Relaxed surfaces of CsNb4Si4Sb4 (Cmmm)

Miller indices refer to the conventional cell with roughly a = 5.2 Å, b = 24.1 Å, c = 5.2 Å. A slab's termination, or an adsorbate's site, needn't be the most stable one. Unless it was free, the lattice is the bulk crystal's, which may come from another functional.

A (010) slab (2 Cs, 8 Nb, 8 Sb and 8 Si atoms), relaxed in r2SCAN+rVV10:
26
Lattice="7.0955 0 0 -0.0027 7.0955 0 0 0 29.1738" pbc="T T F"
Cs 7.089 7.092 8.457
Sb 1.777 1.777 11.208
Sb 5.317 1.778 11.212
Sb 1.775 5.318 11.212
Sb 5.316 5.318 11.217
Nb 0.002 0.002 12.633
Nb 3.546 0.002 12.607
Nb 0 3.546 12.607
Nb 3.545 3.546 12.609
Si 1.775 0 14.59
Si 5.321 0.001 14.587
Si -0.001 1.775 14.59
Si 3.547 1.774 14.587
Si 1.772 3.548 14.587
Si 5.32 3.547 14.584
Si -0.001 5.321 14.587
Si 3.545 5.322 14.584
Nb 5.318 5.32 16.541
Nb 1.775 1.776 16.565
Nb 5.319 1.776 16.567
Nb 1.773 5.32 16.567
Sb 0.004 0.004 17.957
Sb 3.544 0.004 17.962
Sb 0.002 3.544 17.962
Sb 3.543 3.544 17.966
Cs 5.323 5.326 20.717
